Relaxed structures from a DFT study of interstitial H near the interface of amorphous HfO2 on amorphous SiO2

They can include metastable forms and reference structures, such as a clean host or a free molecule. Learned potentials proposed many of the starting structures, and made any amorphous part.

A periodic cell (HHf40O150Si35, net moment 1 μB), relaxed in r2SCAN:
226
Lattice="11 0 0 0 11 0 0 0 24.3671" pbc="T T T"
O 6.948 3.602 0.075
Si 7.973 2.333 0.194
Hf 7.849 7.309 0.232
Hf 3.399 10.591 0.194
O 0.731 8.835 0.549
O 1.187 3.333 0.572
O 7.016 1.198 0.946
O 1.674 0.483 1.011
Hf 4.26 7.6 0.959
O 9.274 2.787 1.09
Hf 10.522 4.66 1.155
O 6.158 7.817 1.413
O 8.913 8.646 1.43
Hf 10.919 10.544 1.384
O 8.638 5.77 1.486
Hf 7.312 10.076 1.598
O 4.014 0.822 1.81
O 9.053 0.13 2.002
O 3.114 9.17 2.028
Hf 2.284 2.132 2.07
O 0.604 5.895 2.279
O 4.165 3.33 2.522
O 3.415 6.654 2.526
Hf 5.66 1.915 2.73
O 0.185 1.365 2.863
O 7.368 2.99 2.989
O 0.197 9.188 2.974
O 5.808 10.756 2.978
Hf 9.245 1.886 3.12
O 9.813 4.112 3.231
Hf 1.668 7.703 3.219
Hf 7.889 4.963 3.263
O 1.536 3.464 3.412
Hf 9.365 8.302 3.416
O 7.554 9.136 3.402
Hf 3.706 10.423 3.515
Hf 4.001 5.064 3.705
O 5.971 5.455 3.694
O 2.551 0.999 3.876
Hf 0.395 5.012 4.32
O 8.368 6.667 4.333
O 8.159 0.6 4.367
O 10.935 7.138 4.406
O 2.192 5.973 4.62
O 2.709 8.759 4.577
O 5.361 1.676 4.66
Hf 6.645 10.094 4.913
Hf 1.139 1.978 4.994
O 10.021 2.3 5.152
O 4.652 10.166 5.25
O 3.859 3.856 5.333
O 9.316 9.11 5.335
O 7.676 4.42 5.474
O 6.135 8.157 5.486
O 4.472 6.265 5.596
O 0.308 0.159 5.68
Hf 6.542 6.204 5.748
O 1.26 3.865 5.824
O 10.198 5.306 6.02
Hf 9.219 0.319 6.065
Hf 9.851 7.31 6.219
Hf 4.114 8.349 6.165
Hf 4.46 2.196 6.37
O 2.435 1.629 6.61
Hf 9.135 3.603 6.59
Hf 2.746 5.149 6.594
O 7.316 10.636 6.728
O 8.397 1.823 7.143
O 8.072 6.81 7.069
O 0.484 8.032 7.14
Hf 0.839 10.073 7.235
O 2.782 9.703 7.393
O 3.177 7.004 7.488
O 4.904 0.556 7.551
O 5.938 2.887 7.599
O 9.818 10.318 7.766
O 3.435 3.675 7.941
O 5.093 8.748 7.918
O 0.007 3.051 8.004
O 1.264 5.506 8.043
O 5.863 5.771 8.039
Hf 6.79 0.984 8.241
Hf 1.837 2.243 8.508
O 8.811 4.245 8.489
O 0.895 0.468 8.69
Hf 1.685 7.418 8.809
Hf 7.812 6.043 8.947
Hf 4.039 10.332 8.968
Hf 5.13 4.006 9.24
Hf 10.833 4.632 9.242
O 9.808 6.498 9.257
Hf 4.916 7.361 9.346
O 3.337 1.269 9.506
O 8.452 1.136 9.65
O 0.441 8.954 9.582
O 6.115 10.453 9.607
O 3.201 8.472 9.694
Hf 10.105 10.811 9.733
O 6.952 7.593 9.819
O 3.828 5.763 9.909
O 5.984 2.204 10.053
O 6.883 4.638 10.19
O 1.401 3.534 10.265
O 1.091 6.286 10.518
Hf 7.987 2.922 10.583
O 9.066 9.273 10.639
O 9.852 3.714 10.903
Hf 10.422 7.694 10.893
O 4.011 3.627 11.007
Hf 7.066 9.353 11.002
O 10.85 0.912 11.145
O 5.139 8.319 11.296
O 3.904 10.572 11.267
Hf 4.211 1.659 11.392
Hf 2.614 5.057 11.439
Hf 0.287 2.625 11.897
O 9.015 6.64 11.92
Si 4.19 9.289 12.208
O 7.367 10.884 12.18
O 2.388 1.894 12.332
O 7.861 2.438 12.445
O 0.334 8.039 12.571
O 5.445 1.552 12.91
O 1.079 4.366 12.949
O 3.536 5.91 12.961
O 7.273 8.201 12.982
O 2.938 8.678 13.024
Si 7.013 1.185 13.057
Si 8.416 7.061 13.336
O 5.226 9.732 13.412
Si 1.871 1.441 13.837
O 0.347 1.935 13.779
O 2.002 10.868 13.979
Si 0.054 7.689 14.112
O 9.7 4.167 14.24
O 7.743 5.856 14.168
Si 6.183 8.669 14.157
Si 4.354 6.029 14.34
O 9.451 7.835 14.325
Si 0.287 4.621 14.391
O 5.385 7.302 14.423
Si 2.319 9.361 14.374
O 7.455 0.923 14.591
O 5.104 4.6 14.567
O 0.448 6.208 14.564
O 2.825 2.176 14.89
O 0.975 8.697 14.961
Si 8.448 4.747 15.127
O 7.071 9.387 15.304
O 3.408 9.319 15.563
O 7.257 3.801 15.73
O 3.46 6.257 15.691
O 0.792 4.011 15.797
Si 7.685 10.859 15.764
Si 5.634 3.897 15.938
O 4.973 2.443 16.261
O 9.238 10.926 16.265
Si 3.414 2.007 16.383
O 9.202 5.425 16.385
O 0.335 1.567 16.717
O 3.073 0.526 16.918
Si 3.336 9.946 17.05
O 6.837 0.272 17.067
Si 0.94 3.048 17.082
Si 4.18 6.181 17.149
O 5.086 4.822 17.175
Si 10.104 0.738 17.383
O 2.54 2.97 17.357
O 5.253 7.365 17.404
O 4.742 9.847 17.751
Si 8.934 5.748 17.937
O 2.332 9.051 17.952
O 7.565 6.527 18.059
O 9.227 1.879 18.168
Si 6.162 10.357 18.193
O 3.056 6.435 18.285
O 0.201 3.536 18.456
O 10.144 6.641 18.497
Si 6.415 7.502 18.523
O 7.003 9.008 18.51
O 10.689 10.709 18.503
O 8.736 4.387 18.773
Si 9.723 3.154 19.047
Si 2.578 7.83 19.003
O 5.972 0.228 19.523
O 1.23 7.498 19.773
Si 10.654 7.282 19.882
O 8.576 10.945 19.909
O 5.91 7.071 20.004
Si 10.054 10.327 19.952
O 3.65 8.335 20.118
O 9.983 8.732 20.155
Si 7.194 0.454 20.535
O 9.645 2.913 20.669
O 7.203 2.03 20.826
Si 4.735 7.539 21.02
O 10.307 6.268 21.103
O 10.879 0.033 21.156
Si 8.327 2.854 21.631
O 3.967 6.259 21.649
O 7.014 10.576 21.841
O 7.669 4.286 21.996
O 5.381 8.484 22.166
Si 0.423 0.348 22.64
O 1.048 1.875 22.646
O 2.45 4.253 22.699
Si 10.475 6.641 22.68
O 0.871 7.529 22.654
O 5.047 4.14 22.77
Si 6.047 9.809 22.839
Si 3.795 5.203 22.861
O 1.682 10.249 22.878
O 8.554 2.074 23.052
Si 6.576 4.561 23.171
O 9.219 7.483 23.189
O 4.905 10.84 23.326
Si 1.883 2.964 23.49
Si 1.504 8.699 23.532
O 6.64 6.092 23.583
H 4.093 2.503 23.738
O 10.625 5.363 23.687
O 10.417 0.078 23.847
O 3.101 8.563 23.86
O 3.246 2.134 24.047
O 7.075 9.347 24.024
O 3.822 5.946 24.275

A periodic cell (HHf40O150Si35, charge +1), relaxed in r2SCAN:
226
Lattice="11 0 0 0 11 0 0 0 24.3671" pbc="T T T"
O 7.011 3.65 0.102
Si 8.004 2.353 0.188
Hf 7.996 7.332 0.168
Hf 3.304 10.634 0.239
O 1.345 3.265 0.54
O 0.91 8.809 0.636
O 7.03 1.233 0.911
Hf 4.321 7.542 0.887
O 1.635 0.488 1.019
O 9.322 2.778 1.08
Hf 10.558 4.617 1.16
O 6.207 8.028 1.225
O 9 8.668 1.404
Hf 10.869 10.508 1.413
O 8.719 5.777 1.47
Hf 7.265 10.081 1.473
O 3.955 0.928 1.79
O 3.459 9.307 1.839
O 9.013 0.126 1.983
Hf 2.222 2.131 2.14
O 0.635 5.863 2.273
O 4.123 3.382 2.522
O 3.426 6.71 2.465
Hf 5.639 1.96 2.691
O 0.154 1.311 2.848
O 5.811 10.807 2.91
O 7.37 2.998 2.97
O 0.195 9.176 2.996
Hf 9.228 1.872 3.123
O 9.807 4.106 3.234
Hf 7.897 4.964 3.247
Hf 1.6 7.638 3.204
O 7.521 9.146 3.299
O 1.447 3.435 3.437
Hf 9.326 8.312 3.41
Hf 3.741 10.463 3.508
O 5.974 5.497 3.63
Hf 4.007 5.106 3.692
O 2.512 0.98 3.91
Hf 0.369 4.993 4.346
O 8.356 6.679 4.316
O 8.164 0.595 4.362
O 10.914 7.124 4.39
O 2.773 8.769 4.409
O 5.309 1.697 4.607
O 2.177 5.983 4.577
Hf 6.668 10.094 4.86
Hf 1.118 1.959 5.052
O 10.011 2.303 5.155
O 4.679 10.188 5.226
O 3.853 3.879 5.306
O 9.255 9.114 5.314
O 7.663 4.431 5.437
O 6.137 8.164 5.441
O 4.471 6.281 5.567
O 0.29 0.146 5.723
Hf 6.538 6.218 5.736
O 1.26 3.881 5.832
O 10.173 5.312 6.029
Hf 9.201 0.314 6.083
Hf 4.11 8.37 6.13
Hf 9.827 7.316 6.216
Hf 4.449 2.215 6.353
O 2.425 1.648 6.625
Hf 9.104 3.604 6.593
Hf 2.744 5.154 6.592
O 7.287 10.644 6.698
O 8.375 1.825 7.137
O 8.053 6.82 7.061
O 0.464 8.027 7.121
O 2.771 9.727 7.335
Hf 0.814 10.065 7.293
O 3.133 7.03 7.427
O 4.885 0.571 7.526
O 5.926 2.901 7.574
O 9.778 10.31 7.779
O 3.43 3.687 7.924
O 5.078 8.742 7.879
O 10.983 3.055 7.984
O 1.261 5.495 8.036
O 5.848 5.783 8.025
Hf 6.764 0.988 8.229
Hf 1.818 2.256 8.525
O 8.784 4.251 8.482
O 0.863 0.487 8.716
Hf 1.674 7.402 8.8
Hf 7.798 6.056 8.949
Hf 4.027 10.341 8.942
Hf 5.113 4.018 9.23
Hf 10.813 4.633 9.235
O 9.798 6.503 9.238
Hf 4.905 7.373 9.333
O 3.325 1.273 9.488
O 8.43 1.149 9.64
O 0.434 8.949 9.551
O 6.092 10.452 9.581
O 3.188 8.486 9.65
Hf 10.06 10.834 9.75
O 6.936 7.613 9.8
O 3.8 5.784 9.893
O 5.965 2.216 10.029
O 6.86 4.657 10.183
O 1.377 3.53 10.26
O 1.073 6.274 10.502
Hf 7.965 2.939 10.573
O 9.056 9.278 10.647
O 9.835 3.718 10.889
Hf 10.414 7.694 10.886
O 3.987 3.639 10.991
Hf 7.048 9.362 11
O 10.812 0.91 11.169
O 3.887 10.579 11.248
O 5.119 8.327 11.281
Hf 4.182 1.666 11.385
Hf 2.594 5.066 11.446
Hf 0.26 2.628 11.908
O 8.987 6.649 11.889
O 7.349 10.915 12.14
Si 4.178 9.303 12.198
O 2.363 1.892 12.327
O 7.835 2.465 12.434
O 0.352 7.964 12.563
O 5.422 1.567 12.891
Si 6.992 1.204 13.035
O 1.057 4.363 12.955
O 3.501 5.918 12.974
O 7.272 8.221 12.97
O 2.936 8.694 13.026
Si 8.407 7.066 13.317
O 5.228 9.751 13.388
Si 1.857 1.444 13.84
O 0.329 1.929 13.785
O 2.004 10.875 14.002
Si 0.066 7.652 14.114
Si 6.173 8.681 14.142
O 9.672 4.181 14.227
O 7.721 5.869 14.151
Si 4.332 6.051 14.348
O 9.461 7.816 14.302
Si 0.264 4.6 14.406
O 5.368 7.319 14.395
Si 2.321 9.365 14.386
O 7.439 0.929 14.561
O 5.078 4.622 14.577
O 0.454 6.182 14.614
O 2.806 2.198 14.885
O 0.976 8.684 14.947
Si 8.423 4.764 15.117
O 7.05 9.396 15.297
O 3.41 9.317 15.58
O 7.238 3.815 15.722
O 3.472 6.302 15.718
Si 7.647 10.874 15.744
O 0.721 3.928 15.801
Si 5.619 3.927 15.946
O 4.951 2.48 16.27
O 9.184 10.938 16.277
Si 3.399 2.031 16.378
O 9.167 5.445 16.38
O 0.291 1.484 16.839
O 3.094 0.541 16.899
O 6.776 0.315 17.024
Si 0.895 2.993 17.104
Si 3.347 9.968 17.059
O 5.097 4.859 17.19
Si 4.218 6.236 17.166
O 2.497 2.955 17.364
O 5.33 7.393 17.393
Si 10.008 0.694 17.459
O 4.734 9.857 17.804
Si 8.956 5.746 17.944
O 2.334 9.109 17.984
O 7.654 6.617 18.14
Si 6.156 10.416 18.191
O 9.154 1.833 18.272
O 3.117 6.517 18.322
O 0.156 3.52 18.457
O 10.226 6.562 18.5
Si 6.465 7.571 18.532
O 7.031 9.09 18.518
O 10.413 10.605 18.597
O 8.703 4.38 18.763
Si 2.601 7.896 19.037
Si 9.69 3.151 19.066
O 5.995 0.32 19.498
O 1.241 7.581 19.792
Si 10.689 7.229 19.886
O 5.933 7.151 20.011
Si 9.916 10.212 20.09
O 3.652 8.387 20.189
O 9.892 8.603 20.227
O 8.446 10.791 20.407
Si 7.054 0.549 20.669
O 9.683 2.948 20.694
O 7.226 2.137 20.805
Si 4.762 7.574 21.042
O 10.467 6.156 21.092
O 10.917 10.894 21.175
Si 8.366 2.905 21.642
O 4.022 6.267 21.663
O 6.387 0 22.024
O 7.763 4.352 22.047
O 5.435 8.512 22.202
Si 0.416 0.282 22.648
O 0.985 1.827 22.645
O 5.138 4.141 22.745
O 2.545 4.153 22.661
Si 10.618 6.521 22.662
O 0.976 7.466 22.701
Si 3.851 5.156 22.828
O 1.731 10.234 22.934
O 8.569 2.079 23.044
Si 6.151 9.745 22.975
Si 6.64 4.604 23.197
O 9.356 7.361 23.152
Si 1.951 2.856 23.426
H 4.151 2.272 23.452
O 6.657 6.132 23.641
Si 1.585 8.651 23.564
O 3.31 1.859 23.715
O 10.75 5.257 23.68
O 3.197 8.559 23.826
O 7.488 9.324 23.792
O 10.421 10.963 23.851
O 5.246 10.319 24.211
O 3.842 5.888 24.256

A periodic cell (HHf40O150Si35, charge -1), relaxed in r2SCAN:
226
Lattice="11 0 0 0 11 0 0 0 24.3671" pbc="T T T"
O 6.96 3.628 0.079
Hf 3.532 10.707 0.124
Si 7.954 2.33 0.2
Hf 7.864 7.32 0.212
O 0.61 8.888 0.463
O 1.183 3.327 0.581
O 6.981 1.211 0.936
O 1.723 0.462 0.986
Hf 4.239 7.731 1.036
O 9.267 2.78 1.085
Hf 10.527 4.659 1.165
O 6.177 7.796 1.421
O 8.85 8.632 1.446
Hf 10.91 10.569 1.374
O 8.653 5.759 1.477
Hf 7.161 10.014 1.585
O 4.041 0.886 1.792
O 9.011 0.109 1.998
Hf 2.285 2.119 2.059
O 2.863 9.046 2.16
O 0.62 5.863 2.301
O 4.155 3.356 2.54
O 3.446 6.65 2.578
O 0.185 1.345 2.834
Hf 5.668 1.951 2.765
O 7.388 2.991 2.991
O 0.149 9.172 2.958
O 5.854 10.871 3.049
Hf 9.235 1.845 3.097
O 9.813 4.106 3.235
Hf 7.904 4.962 3.247
Hf 1.665 7.705 3.281
O 1.527 3.432 3.426
Hf 9.332 8.322 3.408
O 7.491 9.128 3.414
Hf 3.74 10.387 3.377
Hf 4.008 5.071 3.717
O 5.983 5.437 3.704
O 2.572 0.96 3.841
Hf 0.393 4.987 4.331
O 8.33 6.666 4.34
O 8.17 0.593 4.389
O 10.879 7.116 4.404
O 5.408 1.745 4.715
O 2.176 5.947 4.659
O 2.635 8.721 4.698
Hf 6.638 10.112 4.925
Hf 1.161 1.954 4.975
O 10.036 2.287 5.151
O 4.631 10.139 5.168
O 9.295 9.111 5.343
O 3.855 3.86 5.363
O 7.679 4.407 5.484
O 6.138 8.167 5.519
O 0.312 0.14 5.646
O 4.478 6.271 5.599
Hf 6.55 6.215 5.716
O 1.258 3.832 5.842
O 10.203 5.295 6.039
Hf 9.229 0.314 6.066
Hf 9.844 7.307 6.209
Hf 4.108 8.352 6.158
Hf 4.468 2.202 6.387
O 2.442 1.603 6.605
Hf 9.135 3.591 6.574
Hf 2.742 5.144 6.597
O 7.33 10.628 6.751
O 8.07 6.789 7.072
O 0.48 8.02 7.147
O 8.408 1.814 7.154
Hf 0.862 10.057 7.186
O 2.794 9.69 7.416
O 4.912 0.538 7.55
O 3.194 6.992 7.511
O 5.947 2.878 7.632
O 9.85 10.296 7.757
O 5.095 8.749 7.934
O 0.014 3.027 8.031
O 3.433 3.661 7.96
O 1.262 5.502 8.055
O 5.85 5.755 8.07
Hf 6.801 0.968 8.241
Hf 1.843 2.224 8.494
O 8.818 4.228 8.489
O 0.919 0.436 8.664
Hf 1.69 7.415 8.814
Hf 7.808 6.019 8.94
Hf 4.042 10.322 8.973
Hf 10.834 4.619 9.242
Hf 5.131 3.998 9.251
O 9.797 6.478 9.283
Hf 4.918 7.35 9.338
O 3.344 1.263 9.514
O 0.442 8.936 9.608
O 6.126 10.445 9.617
O 8.464 1.109 9.654
O 3.202 8.462 9.714
Hf 10.136 10.779 9.717
O 6.958 7.574 9.826
O 3.824 5.755 9.923
O 5.987 2.187 10.078
O 6.894 4.615 10.2
O 1.41 3.531 10.273
O 1.093 6.282 10.529
Hf 7.998 2.899 10.575
O 9.073 9.258 10.64
O 9.857 3.7 10.909
Hf 10.422 7.674 10.902
O 4.019 3.62 11.023
Hf 7.074 9.34 10.994
O 10.88 0.902 11.119
O 5.15 8.309 11.302
O 3.911 10.566 11.273
Hf 4.228 1.651 11.39
Hf 2.615 5.048 11.432
Hf 0.297 2.612 11.883
O 9.03 6.625 11.961
Si 4.195 9.278 12.203
O 7.369 10.857 12.198
O 2.398 1.885 12.333
O 7.875 2.415 12.442
O 0.331 8.05 12.582
O 5.453 1.541 12.921
O 1.076 4.356 12.953
O 3.542 5.9 12.959
O 7.274 8.19 12.995
O 2.936 8.669 13.014
Si 7.021 1.17 13.057
Si 8.423 7.063 13.365
O 5.219 9.722 13.42
Si 1.871 1.434 13.83
O 0.347 1.925 13.771
O 1.992 10.86 13.978
Si 0.053 7.689 14.118
O 7.753 5.865 14.213
Si 6.181 8.664 14.16
O 9.696 4.154 14.255
Si 4.358 6.02 14.334
Si 0.284 4.614 14.388
O 5.383 7.296 14.433
O 9.453 7.85 14.35
Si 2.319 9.354 14.362
O 7.464 0.922 14.597
O 5.116 4.595 14.569
O 0.433 6.202 14.56
O 2.821 2.168 14.89
O 0.986 8.684 14.97
Si 8.459 4.743 15.152
O 7.067 9.387 15.309
O 3.415 9.319 15.545
O 3.448 6.236 15.675
O 7.261 3.803 15.757
O 0.801 4.016 15.797
Si 7.689 10.856 15.768
Si 5.635 3.892 15.943
O 4.971 2.437 16.26
O 9.242 10.923 16.273
Si 3.41 2.002 16.382
O 9.236 5.404 16.407
O 0.334 1.578 16.708
O 3.068 0.521 16.916
Si 3.335 9.941 17.031
O 6.843 0.272 17.072
Si 0.939 3.055 17.083
Si 4.156 6.164 17.137
O 5.069 4.811 17.176
Si 10.108 0.748 17.382
O 2.539 2.967 17.359
O 5.217 7.357 17.395
O 4.745 9.84 17.719
Si 8.924 5.756 17.946
O 2.331 9.04 17.923
O 7.528 6.497 17.99
O 9.229 1.9 18.151
Si 6.161 10.339 18.182
O 3.023 6.413 18.263
O 0.199 3.543 18.459
O 10.088 6.689 18.531
Si 6.399 7.482 18.493
O 7 8.982 18.474
O 10.718 10.733 18.502
O 8.735 4.403 18.793
Si 2.572 7.82 18.977
Si 9.717 3.162 19.052
O 5.954 0.184 19.525
O 1.225 7.506 19.748
O 8.563 10.94 19.803
Si 10.651 7.311 19.907
Si 10.055 10.366 19.946
O 5.917 7.053 19.979
O 3.662 8.321 20.07
O 10.016 8.775 20.191
Si 7.203 0.413 20.506
O 9.616 2.91 20.668
O 7.191 1.983 20.814
Si 4.738 7.531 20.991
O 10.342 6.293 21.128
O 10.806 0.137 21.152
Si 8.291 2.834 21.625
O 3.971 6.254 21.615
O 7.107 10.48 21.781
O 7.601 4.255 21.958
O 5.364 8.491 22.124
Si 0.415 0.412 22.628
O 1.084 1.926 22.617
O 2.434 4.331 22.747
Si 10.546 6.663 22.71
O 0.955 7.532 22.664
O 5.009 4.18 22.847
Si 6.08 9.793 22.79
O 1.637 10.28 22.788
Si 3.781 5.283 22.896
O 8.519 2.073 23.049
Si 6.564 4.573 23.176
O 9.285 7.498 23.214
O 4.968 10.898 23.179
Si 1.893 3.007 23.496
O 6.671 6.111 23.529
Si 1.498 8.778 23.524
O 10.674 5.37 23.698
H 4.109 2.648 23.755
O 10.426 0.197 23.855
O 3.089 8.706 23.922
O 3.282 2.21 24.041
O 7.091 9.306 23.97
O 3.819 6.108 24.257

A periodic cell (HHf40O150Si35, charge +1), relaxed in HSE06:
226
Lattice="11 0 0 0 11 0 0 0 24.3671" pbc="T T T"
O 6.999 3.626 0.103
Si 8.002 2.343 0.192
Hf 7.987 7.319 0.166
Hf 3.315 10.64 0.233
O 1.352 3.258 0.535
O 0.913 8.83 0.626
O 7.043 1.222 0.926
Hf 4.314 7.543 0.882
O 1.654 0.493 1.02
O 9.318 2.777 1.078
Hf 10.549 4.622 1.16
O 6.199 8.022 1.214
O 8.975 8.644 1.411
Hf 10.89 10.518 1.411
O 8.722 5.763 1.478
Hf 7.273 10.068 1.479
O 3.966 0.933 1.791
O 3.474 9.313 1.831
O 9.026 0.108 1.983
Hf 2.234 2.135 2.141
O 0.637 5.851 2.282
O 4.129 3.384 2.533
O 3.428 6.707 2.465
Hf 5.642 1.956 2.699
O 0.156 1.3 2.84
O 5.815 10.806 2.915
O 7.376 2.991 2.977
O 0.197 9.159 2.98
Hf 9.232 1.86 3.116
O 9.814 4.095 3.231
Hf 1.605 7.627 3.214
Hf 7.907 4.951 3.264
O 7.522 9.146 3.307
O 1.445 3.42 3.441
Hf 9.329 8.315 3.413
Hf 3.746 10.461 3.503
O 5.988 5.497 3.643
Hf 4.019 5.111 3.702
O 2.513 0.977 3.904
Hf 0.378 4.984 4.338
O 8.36 6.682 4.32
O 8.174 0.588 4.362
O 10.918 7.119 4.388
O 2.779 8.766 4.402
O 5.301 1.69 4.61
O 2.185 5.975 4.578
Hf 6.669 10.095 4.863
Hf 1.124 1.953 5.053
O 10.017 2.296 5.153
O 4.681 10.176 5.218
O 3.864 3.884 5.316
O 9.269 9.107 5.318
O 7.68 4.436 5.436
O 6.141 8.168 5.456
O 4.481 6.284 5.567
O 0.294 0.15 5.735
Hf 6.55 6.227 5.73
O 1.266 3.876 5.827
O 10.184 5.306 6.015
Hf 9.203 0.318 6.087
Hf 4.113 8.37 6.135
Hf 9.833 7.307 6.209
Hf 4.45 2.215 6.359
O 2.43 1.65 6.629
Hf 9.122 3.604 6.594
Hf 2.747 5.148 6.594
O 7.296 10.654 6.694
O 8.381 1.831 7.138
O 8.066 6.805 7.063
O 0.462 8.027 7.123
O 2.769 9.713 7.343
Hf 0.812 10.063 7.3
O 3.141 7.019 7.429
O 4.889 0.57 7.53
O 5.925 2.894 7.581
O 9.787 10.321 7.784
O 3.435 3.683 7.929
O 5.075 8.739 7.885
O 0.001 3.058 7.996
O 1.265 5.497 8.037
O 5.855 5.781 8.044
Hf 6.768 0.988 8.233
Hf 1.828 2.253 8.531
O 8.808 4.262 8.475
O 0.871 0.485 8.721
Hf 1.681 7.403 8.794
Hf 4.034 10.335 8.943
Hf 7.805 6.049 8.954
Hf 5.122 4.013 9.237
Hf 10.826 4.636 9.246
O 9.804 6.498 9.259
Hf 4.912 7.369 9.338
O 3.331 1.267 9.499
O 8.432 1.146 9.639
O 0.439 8.945 9.551
O 6.098 10.449 9.579
O 3.197 8.478 9.652
O 6.939 7.608 9.801
Hf 10.07 10.838 9.755
O 3.821 5.776 9.909
O 5.974 2.215 10.033
O 6.878 4.642 10.179
O 1.386 3.533 10.272
O 1.086 6.274 10.498
Hf 7.973 2.926 10.584
O 9.068 9.279 10.647
O 9.843 3.706 10.888
Hf 10.422 7.695 10.891
O 3.991 3.632 10.996
Hf 7.056 9.356 10.996
O 10.813 0.917 11.172
O 5.127 8.333 11.283
O 3.899 10.576 11.254
Hf 4.187 1.661 11.393
Hf 2.609 5.067 11.452
Hf 0.273 2.629 11.914
O 8.992 6.652 11.888
O 7.353 10.902 12.141
Si 4.188 9.303 12.204
O 2.37 1.889 12.345
O 7.847 2.446 12.438
O 0.362 7.935 12.57
O 5.437 1.557 12.89
Si 7.002 1.189 13.036
O 1.055 4.361 12.967
O 3.514 5.909 12.988
O 7.279 8.212 12.968
O 2.942 8.704 13.031
Si 8.414 7.059 13.315
O 5.235 9.739 13.396
O 0.334 1.942 13.793
Si 1.851 1.436 13.851
O 1.959 10.864 13.992
O 7.731 5.859 14.141
Si 0.07 7.633 14.118
Si 6.186 8.673 14.14
O 9.674 4.174 14.255
O 9.466 7.804 14.298
Si 0.266 4.587 14.421
Si 4.347 6.047 14.358
O 5.383 7.313 14.398
Si 2.308 9.366 14.384
O 7.456 0.914 14.558
O 5.087 4.619 14.59
O 0.451 6.168 14.63
O 2.809 2.156 14.908
O 0.977 8.666 14.948
Si 8.424 4.768 15.127
O 7.07 9.386 15.287
O 3.387 9.345 15.583
O 7.241 3.819 15.731
O 3.499 6.303 15.731
Si 7.664 10.861 15.739
O 0.726 3.92 15.817
Si 5.624 3.921 15.956
O 4.954 2.476 16.275
O 9.197 10.933 16.279
Si 3.407 2.021 16.399
O 9.148 5.47 16.387
O 0.302 1.478 16.844
O 6.787 0.293 17.015
O 3.115 0.544 16.954
Si 0.904 2.983 17.116
Si 3.351 9.967 17.07
O 5.099 4.84 17.203
Si 4.24 6.225 17.177
O 2.504 2.952 17.372
O 5.368 7.361 17.406
Si 10.021 0.687 17.46
O 4.753 9.824 17.779
Si 8.973 5.742 17.956
O 2.349 9.106 18.001
O 7.686 6.613 18.207
Si 6.164 10.397 18.178
O 9.169 1.823 18.274
O 3.141 6.52 18.327
O 0.171 3.497 18.475
O 10.252 6.544 18.506
O 7.041 9.081 18.521
Si 6.484 7.562 18.555
O 10.429 10.602 18.597
O 8.725 4.364 18.751
Si 2.617 7.89 19.046
Si 9.7 3.136 19.071
O 6 0.307 19.479
O 1.259 7.563 19.794
Si 10.708 7.221 19.888
O 5.943 7.157 20.03
Si 9.929 10.206 20.085
O 3.66 8.378 20.203
O 9.919 8.6 20.218
O 8.454 10.775 20.39
Si 7.059 0.521 20.652
O 9.669 2.938 20.697
O 7.222 2.106 20.809
O 10.479 6.16 21.1
Si 4.766 7.561 21.053
O 10.917 10.894 21.177
Si 8.353 2.884 21.643
O 4.031 6.247 21.656
O 7.739 4.325 22.045
O 6.391 10.953 21.995
O 5.429 8.483 22.227
Si 0.426 0.288 22.643
O 0.995 1.83 22.633
O 2.542 4.152 22.66
Si 10.618 6.531 22.667
O 0.965 7.488 22.703
O 5.124 4.124 22.758
Si 3.848 5.15 22.828
O 1.74 10.244 22.926
O 8.56 2.07 23.049
Si 6.152 9.726 22.973
Si 6.628 4.58 23.202
O 9.345 7.352 23.151
H 4.147 2.28 23.422
Si 1.955 2.854 23.422
Si 1.584 8.668 23.558
O 3.317 1.864 23.706
O 10.759 5.275 23.689
O 6.657 6.101 23.653
O 3.192 8.57 23.828
O 7.484 9.311 23.796
O 10.441 10.978 23.851
O 3.837 5.896 24.245
O 5.25 10.325 24.194
